Relaxed structures from a DFT study of the midpoint of the slip by 1/6[11-2] on (111) in a random fcc Cu0.917Si0.083 alloy

They can include metastable forms and reference structures, such as a clean host or a free molecule. Learned potentials proposed many of the starting structures, and made any amorphous part.

The alloy (Cu66Si6), relaxed in r2SCAN with the slip held at 50% of its length:
72
Lattice="7.6002 -4.388 0 0 8.7759 0 0.6334 0.3657 12.4557" pbc="T T T"
Cu 5.073 -1.457 1.039
Cu 7.609 -1.434 1.043
Cu 6.336 0.737 1.045
Cu 5.089 2.928 1.032
Cu 2.536 7.269 1.049
Cu 1.277 0.732 1.054
Cu 3.788 0.709 1.056
Cu 2.552 2.909 1.066
Cu 7.615 2.922 1.058
Si 1.303 5.093 1.082
Cu 3.816 5.114 1.069
Cu 6.351 5.145 1.069
Cu 7.617 -2.923 3.113
Cu 3.798 -0.749 3.117
Cu 6.319 -0.739 3.136
Si 2.543 1.424 3.097
Cu 5.046 1.455 3.118
Cu 7.582 1.461 3.095
Cu 3.802 3.632 3.149
Cu 1.275 3.654 3.119
Cu 6.328 3.656 3.121
Cu 2.526 5.83 3.128
Cu 5.084 5.852 3.109
Cu 1.261 8.056 3.131
Cu 1.259 2.204 5.148
Cu 6.331 -2.212 5.186
Cu 2.524 0.001 5.161
Cu 5.083 -0.014 5.211
Cu 7.608 -0.003 5.196
Cu 3.795 2.189 5.195
Cu 6.344 2.19 5.176
Si 2.512 4.416 5.217
Cu 5.048 4.37 5.205
Cu 7.576 4.378 5.202
Cu 1.264 6.579 5.187
Cu 3.792 6.551 5.165
Cu 5.047 -1.481 7.232
Cu 1.254 0.739 7.243
Si 3.749 0.712 7.181
Cu 2.502 2.937 7.216
Cu 7.567 -1.473 7.26
Cu 6.307 0.732 7.285
Cu 5.056 2.882 7.299
Cu 7.602 2.931 7.258
Cu 1.245 5.132 7.271
Cu 3.781 5.108 7.252
Cu 6.316 5.104 7.267
Cu 2.526 7.335 7.256
Cu 7.609 -2.915 9.322
Cu 3.813 -0.703 9.288
Cu 6.33 -0.732 9.331
Cu 2.564 1.472 9.274
Si 5.056 1.459 9.337
Cu 1.261 3.67 9.318
Cu 3.781 3.67 9.334
Cu 2.542 5.861 9.325
Cu 5.065 5.852 9.31
Cu 1.273 8.053 9.331
Cu 7.574 1.48 9.367
Cu 6.319 3.645 9.355
Cu 4.459 -1.81 11.418
Cu 6.988 -1.81 11.448
Cu 3.16 0.357 11.442
Cu 5.729 0.409 11.425
Cu 1.911 2.549 11.418
Cu 4.456 2.565 11.421
Cu 0.638 0.371 11.45
Si 7.003 2.62 11.474
Cu 0.66 4.78 11.461
Cu 3.177 4.762 11.475
Cu 5.715 4.777 11.454
Cu 1.906 6.946 11.454

The alloy (Cu66Si6), relaxed in r2SCAN with the slip held at 50% of its length:
72
Lattice="7.6003 -4.388 0 0 8.776 0 -0.6334 0.3657 12.4704" pbc="T T T"
Cu 5.712 1.121 1.139
Cu 7.009 3.325 1.13
Cu 5.721 -3.275 1.209
Cu 1.946 -1.104 1.211
Cu 4.463 -1.09 1.165
Cu 7.003 -1.103 1.209
Cu 3.168 1.094 1.183
Cu 1.915 3.29 1.192
Cu 4.451 3.3 1.192
Cu 0.665 5.471 1.205
Cu 3.206 5.488 1.161
Si 0.671 1.107 1.267
Cu 4.423 -2.543 3.248
Cu 0.636 -0.354 3.24
Cu 5.721 -0.357 3.243
Cu 4.449 1.832 3.244
Cu 6.97 1.83 3.214
Cu 6.981 -2.547 3.271
Cu 3.192 -0.361 3.267
Cu 1.925 1.858 3.254
Cu 3.163 4.034 3.251
Cu 5.698 4.026 3.276
Si 0.648 4.062 3.285
Cu 1.899 6.224 3.265
Si 6.958 -4.005 5.322
Cu 3.152 -1.814 5.329
Cu 5.706 -1.831 5.328
Cu 1.885 0.374 5.318
Cu 4.432 0.364 5.315
Cu 6.965 0.378 5.31
Cu 3.179 2.543 5.318
Cu 0.633 2.578 5.324
Cu 5.697 2.571 5.317
Cu 1.893 4.768 5.32
Cu 4.424 4.765 5.329
Cu 0.599 7 5.318
Cu 4.419 -1.111 7.385
Cu 6.963 -1.093 7.426
Cu 0.629 1.106 7.374
Cu 3.152 1.091 7.389
Cu 5.687 1.075 7.359
Cu 1.895 3.31 7.396
Cu 4.394 3.288 7.389
Cu 6.948 3.295 7.389
Cu 0.625 5.484 7.381
Si 3.123 5.495 7.353
Cu 5.687 5.477 7.391
Cu 1.895 7.672 7.414
Cu 1.888 1.831 9.447
Cu 6.961 1.798 9.428
Si 5.661 3.965 9.398
Cu 4.404 6.196 9.421
Cu 6.925 -2.612 9.498
Cu 3.159 -0.356 9.459
Cu 5.685 -0.378 9.46
Cu 4.429 1.826 9.452
Cu 0.607 3.983 9.504
Cu 3.163 4.023 9.461
Cu 1.888 6.194 9.451
Cu 0.603 8.388 9.476
Si 7.013 -4.047 11.531
Cu 5.67 -1.808 11.534
Cu 1.917 0.336 11.508
Cu 4.425 0.381 11.516
Cu 6.953 0.371 11.537
Cu 3.158 2.558 11.534
Cu 5.723 2.583 11.483
Cu 1.899 4.731 11.531
Cu 4.482 4.754 11.508
Cu 3.175 6.933 11.509
Cu 0.593 2.504 11.593
Cu 0.655 6.927 11.551

The alloy (Cu66Si6), relaxed in r2SCAN with the slip held at 50% of its length:
72
Lattice="7.6003 -4.388 0 0 8.776 0 0 -0.7313 12.4704" pbc="T T T"
Cu 6.392 -3.66 1.061
Cu 2.572 -1.474 1.149
Cu 5.1 -1.464 1.126
Si 1.338 0.717 1.135
Cu 3.81 0.722 1.095
Cu 6.336 0.757 1.091
Cu 5.065 2.927 1.129
Cu 3.837 5.115 1.07
Cu 1.285 5.155 1.083
Cu 0.028 7.337 1.099
Cu 0.042 2.948 1.199
Cu 2.524 2.933 1.16
Cu 0.023 0.748 3.187
Cu 5.073 0.742 3.228
Cu 2.544 0.759 3.213
Cu 6.337 2.933 3.249
Cu 0.007 5.099 3.206
Cu 2.543 5.134 3.214
Cu 5.077 5.13 3.191
Cu 3.821 -1.455 3.267
Cu 6.341 -1.453 3.273
Cu 3.794 2.944 3.262
Si 1.282 2.981 3.322
Cu 1.263 7.305 3.259
Cu 6.345 -2.94 5.302
Cu 2.518 -0.72 5.306
Cu 5.06 -0.73 5.317
Cu 7.591 -0.711 5.324
Cu 3.805 1.442 5.305
Cu 1.26 1.481 5.28
Cu 6.328 1.477 5.299
Cu 2.53 3.684 5.317
Cu 5.062 3.669 5.312
Si 7.59 3.679 5.294
Cu 1.238 5.891 5.307
Cu 3.796 5.858 5.297
Cu 1.262 0.012 7.346
Si 3.758 4.404 7.334
Cu 5.053 -2.208 7.368
Cu 7.593 -2.191 7.405
Cu 3.786 -0.007 7.38
Cu 6.316 -0.016 7.358
Cu 2.522 2.208 7.375
Cu 5.026 2.189 7.372
Cu 7.585 2.196 7.37
Cu 1.259 4.388 7.381
Cu 6.32 4.377 7.372
Cu 2.537 6.575 7.395
Cu 6.313 -1.48 9.447
Cu 2.524 0.732 9.431
Cu 5.06 0.729 9.447
Cu 7.589 0.694 9.424
Cu 3.793 2.925 9.437
Si 6.302 2.862 9.374
Cu 2.527 5.097 9.439
Cu 5.038 5.106 9.4
Cu 1.236 7.296 9.447
Cu 7.567 -3.704 9.469
Cu 3.784 -1.449 9.467
Cu 1.241 2.885 9.486
Cu 6.333 -2.909 11.519
Cu 2.512 -0.753 11.525
Cu 5.07 -0.723 11.515
Cu 3.792 1.466 11.52
Cu 6.353 1.477 11.492
Cu 0.003 3.644 11.527
Cu 2.544 3.638 11.516
Cu 5.11 3.654 11.468
Cu 1.285 5.833 11.503
Cu 3.814 5.847 11.506
Si 0.002 8.015 11.489
Cu 1.245 1.421 11.573

The alloy (Cu66Si6), relaxed in r2SCAN with the slip held at 50% of its length:
72
Lattice="7.6003 -4.388 0 0 8.776 0 0.6334 0.3657 12.4627" pbc="T T T"
Cu 5.092 -1.451 1.096
Cu 3.802 0.728 1.095
Cu 6.334 0.751 1.07
Cu 2.54 2.929 1.096
Cu 5.063 2.925 1.086
Cu 7.631 2.947 1.079
Cu 1.297 5.121 1.107
Cu 3.846 5.127 1.075
Cu 6.396 5.126 1.077
Cu 2.562 7.31 1.137
Cu 7.63 -1.451 1.158
Si 1.335 0.729 1.187
Cu 5.079 1.463 3.148
Cu 7.608 1.466 3.134
Cu 6.289 3.641 3.147
Cu 5.077 5.863 3.144
Cu 7.616 -2.933 3.212
Cu 3.84 -0.724 3.193
Cu 6.371 -0.725 3.18
Cu 2.567 1.498 3.164
Si 1.283 3.711 3.175
Cu 3.779 3.679 3.165
Cu 2.544 5.865 3.186
Cu 1.253 8.066 3.192
Cu 4.427 -1.825 5.297
Cu 6.963 -1.829 5.317
Si 0.628 0.369 5.315
Cu 3.145 0.378 5.298
Cu 5.675 0.369 5.286
Cu 4.428 2.548 5.266
Cu 1.884 2.591 5.262
Cu 6.966 2.574 5.27
Cu 0.632 4.763 5.267
Cu 3.185 4.78 5.318
Cu 5.706 4.761 5.277
Cu 1.881 6.987 5.301
Cu 1.895 1.112 7.325
Cu 6.959 1.074 7.321
Cu 5.662 3.286 7.333
Si 4.391 5.498 7.33
Cu 6.948 -3.302 7.363
Cu 3.167 -1.102 7.392
Cu 5.68 -1.104 7.363
Cu 4.424 1.093 7.362
Cu 0.627 3.295 7.388
Cu 3.16 3.303 7.358
Cu 1.89 5.479 7.352
Cu 0.616 7.682 7.361
Cu 5.67 -2.569 9.391
Cu 1.867 -0.381 9.445
Cu 6.948 -0.379 9.43
Cu 3.154 1.823 9.408
Cu 5.701 1.826 9.414
Cu 4.432 4.018 9.413
Si 6.929 3.958 9.358
Cu 0.626 6.181 9.398
Cu 3.158 6.192 9.419
Cu 4.413 -0.351 9.458
Cu 0.6 1.78 9.452
Cu 1.876 3.984 9.46
Cu 4.437 -1.834 11.492
Cu 6.962 -1.814 11.498
Si 0.641 0.351 11.494
Cu 3.133 0.352 11.522
Cu 5.697 0.373 11.492
Cu 1.877 2.518 11.538
Cu 4.432 2.553 11.481
Cu 6.996 2.576 11.464
Cu 0.641 4.742 11.508
Cu 3.183 4.734 11.492
Cu 5.744 4.754 11.455
Cu 1.921 6.915 11.496

The alloy (Cu66Si6), relaxed in r2SCAN with the slip held at 50% of its length:
72
Lattice="7.6003 -4.388 0 0 8.776 0 -0.6334 0.3657 12.4663" pbc="T T T"
Cu 6.39 -3.646 1.052
Cu 2.569 -1.474 1.115
Cu 5.093 -1.451 1.084
Si 1.333 0.726 1.148
Cu 3.804 0.726 1.083
Cu 6.333 0.757 1.053
Cu 0.031 2.948 1.124
Cu 2.536 2.929 1.09
Cu 5.065 2.928 1.088
Cu 1.295 5.117 1.095
Cu 3.847 5.122 1.057
Cu 0.033 7.332 1.052
Cu 5.067 -2.911 3.133
Cu 0.009 1.476 3.147
Cu 2.557 1.492 3.147
Cu 5.078 1.465 3.139
Cu 6.329 3.659 3.138
Cu 0.008 5.845 3.123
Cu 1.271 -0.715 3.151
Cu 3.823 -0.733 3.184
Cu 6.355 -0.723 3.154
Si 1.279 3.711 3.205
Cu 3.789 3.671 3.155
Cu 2.54 5.856 3.172
Cu 6.332 -2.208 5.24
Si -0.005 0.019 5.182
Cu 2.505 0.02 5.231
Cu 5.054 -0.003 5.213
Cu 1.265 2.225 5.193
Cu 3.815 2.184 5.218
Cu 6.326 2.204 5.195
Cu -0.023 4.399 5.227
Cu 5.099 4.388 5.194
Cu 1.227 6.638 5.227
Cu 2.534 4.411 5.255
Cu 3.79 6.579 5.255
Cu 0.629 1.09 7.28
Cu 5.702 1.081 7.309
Cu 4.394 3.302 7.318
Cu 6.964 3.305 7.295
Cu 0.633 5.47 7.347
Si 3.103 5.504 7.333
Cu 4.421 -1.098 7.353
Cu 6.958 -1.106 7.371
Cu 3.171 1.094 7.352
Cu 1.888 3.29 7.355
Cu 5.638 5.489 7.374
Cu 1.914 7.669 7.386
Si 5.672 3.953 9.32
Cu 6.937 -2.613 9.427
Cu 5.684 -0.377 9.415
Cu 3.147 -0.348 9.446
Cu 1.886 1.82 9.393
Cu 4.432 1.826 9.403
Cu 6.957 1.8 9.377
Cu 0.609 3.984 9.447
Cu 3.168 4.018 9.405
Cu 1.89 6.192 9.411
Cu 4.398 6.211 9.396
Cu 0.594 8.392 9.421
Cu 5.725 2.576 11.446
Cu 4.481 4.748 11.443
Cu 5.696 -1.814 11.477
Cu 1.869 0.349 11.504
Cu 4.428 0.372 11.48
Cu 6.973 0.361 11.488
Cu 0.612 2.52 11.517
Cu 3.164 2.553 11.474
Cu 1.914 4.734 11.483
Si 6.976 4.742 11.476
Cu 0.652 6.916 11.479
Cu 3.172 6.942 11.484

The alloy (Cu66Si6), relaxed in r2SCAN with the slip held at 50% of its length:
72
Lattice="7.6003 -4.388 0 0 8.776 0 0 -0.7313 12.4687" pbc="T T T"
Cu 6.395 -3.647 1.041
Cu 6.331 0.761 1.037
Cu 3.842 5.119 1.029
Cu 0.034 7.335 1.034
Cu 2.569 -1.477 1.095
Cu 5.09 -1.457 1.059
Si 1.338 0.731 1.133
Cu 3.806 0.727 1.081
Cu 0.027 2.945 1.1
Cu 2.533 2.928 1.068
Cu 5.073 2.932 1.078
Cu 1.291 5.117 1.076
Cu 5.063 -2.918 3.101
Cu 1.272 -0.715 3.132
Cu 6.352 -0.719 3.125
Cu 0.016 1.472 3.133
Cu 2.557 1.496 3.142
Cu 5.082 1.471 3.14
Cu 3.79 3.666 3.129
Cu 0.007 5.854 3.102
Cu 2.538 5.857 3.148
Cu 3.825 -0.735 3.168
Si 1.274 3.699 3.176
Cu 6.33 3.664 3.151
Si 7.593 -4.373 5.201
Cu 3.789 -2.186 5.223
Cu 6.332 -2.188 5.181
Cu 2.521 0.007 5.208
Cu 5.067 -0.001 5.204
Cu 7.595 0.019 5.19
Cu 1.261 2.208 5.202
Cu 3.812 2.177 5.22
Cu 6.335 2.217 5.213
Cu 2.528 4.39 5.197
Cu 5.055 4.393 5.195
Cu 1.233 6.641 5.207
Cu 6.331 -3.636 7.216
Cu 6.316 0.713 7.241
Cu 1.262 5.117 7.236
Si 3.77 5.127 7.211
Cu 2.525 -1.484 7.325
Cu 5.046 -1.487 7.294
Cu 7.593 -1.445 7.29
Cu 1.252 0.735 7.255
Cu 3.784 0.708 7.269
Cu 2.53 2.931 7.293
Cu 5.029 2.941 7.298
Cu 7.578 2.933 7.309
Si 6.286 2.856 9.338
Cu 2.539 5.108 9.345
Cu 5.03 5.104 9.303
Cu 7.557 -3.703 9.399
Cu 6.326 -1.473 9.407
Cu 3.784 -1.432 9.447
Cu 2.518 0.731 9.384
Cu 5.067 0.719 9.391
Cu 7.599 0.697 9.36
Cu 1.25 2.891 9.422
Cu 3.796 2.891 9.441
Cu 1.223 7.305 9.442
Cu 6.323 -2.919 11.446
Cu 6.36 1.483 11.427
Cu 5.114 3.666 11.427
Cu 3.805 5.837 11.448
Cu 2.504 -0.745 11.503
Cu 5.066 -0.729 11.477
Cu 1.243 1.425 11.497
Cu 3.805 1.449 11.484
Cu 0.004 3.649 11.476
Cu 2.54 3.641 11.461
Cu 1.29 5.812 11.457
Si 0.007 8.041 11.464

The alloy (Cu66Si6), relaxed in r2SCAN with the slip held at 50% of its length:
72
Lattice="7.6003 -4.388 0 0 8.776 0 0.6334 0.3657 12.4606" pbc="T T T"
Cu 6.332 0.754 1.023
Cu 7.624 2.943 1.024
Cu 3.847 5.125 1.021
Cu 6.388 5.116 1.026
Cu 5.096 -1.457 1.051
Cu 7.631 -1.448 1.088
Si 1.326 0.726 1.096
Cu 3.811 0.733 1.058
Cu 2.544 2.936 1.066
Cu 5.073 2.931 1.063
Cu 1.29 5.121 1.066
Cu 2.568 7.308 1.075
Cu 7.614 -2.917 3.119
Cu 3.827 -0.73 3.143
Cu 6.356 -0.721 3.121
Cu 2.554 1.491 3.113
Cu 5.079 1.47 3.121
Cu 7.605 1.462 3.093
Cu 3.792 3.67 3.125
Cu 6.326 3.665 3.147
Cu 2.54 5.859 3.126
Cu 5.068 5.859 3.093
Cu 1.265 8.059 3.11
Si 1.281 3.703 3.152
Cu 6.336 -2.2 5.187
Cu 2.52 0.01 5.182
Cu 5.068 0 5.19
Cu 7.598 0.013 5.186
Cu 1.264 2.211 5.174
Cu 3.813 2.175 5.193
Cu 6.331 2.211 5.193
Cu 2.524 4.404 5.193
Cu 5.05 4.398 5.199
Si 7.593 4.409 5.188
Cu 1.236 6.636 5.188
Cu 3.789 6.588 5.19
Cu 1.266 0.743 7.236
Cu 6.318 0.712 7.237
Si 3.758 5.13 7.235
Cu 5.049 -1.482 7.25
Cu 7.593 -1.457 7.277
Cu 3.787 0.72 7.255
Cu 2.52 2.94 7.251
Cu 5.032 2.923 7.272
Cu 7.588 2.936 7.265
Cu 1.252 5.122 7.252
Cu 6.322 5.108 7.252
Cu 2.533 7.308 7.278
Cu 7.57 -2.973 9.34
Cu 6.316 -0.753 9.316
Cu 3.796 -0.725 9.346
Cu 7.584 1.44 9.308
Cu 2.53 1.463 9.314
Cu 5.059 1.452 9.324
Cu 3.782 3.649 9.322
Si 6.292 3.596 9.282
Cu 2.524 5.834 9.307
Cu 5.04 5.821 9.29
Cu 1.241 8.035 9.345
Cu 1.24 3.632 9.353
Cu 4.444 -1.847 11.438
Cu 6.978 -1.828 11.441
Cu 5.692 0.348 11.444
Si 0.654 0.364 11.435
Cu 4.432 2.554 11.448
Cu 6.978 2.577 11.408
Cu 3.157 4.742 11.45
Cu 5.734 4.74 11.394
Cu 1.916 6.931 11.438
Cu 3.147 0.358 11.472
Cu 1.896 2.533 11.487
Cu 0.633 4.753 11.459
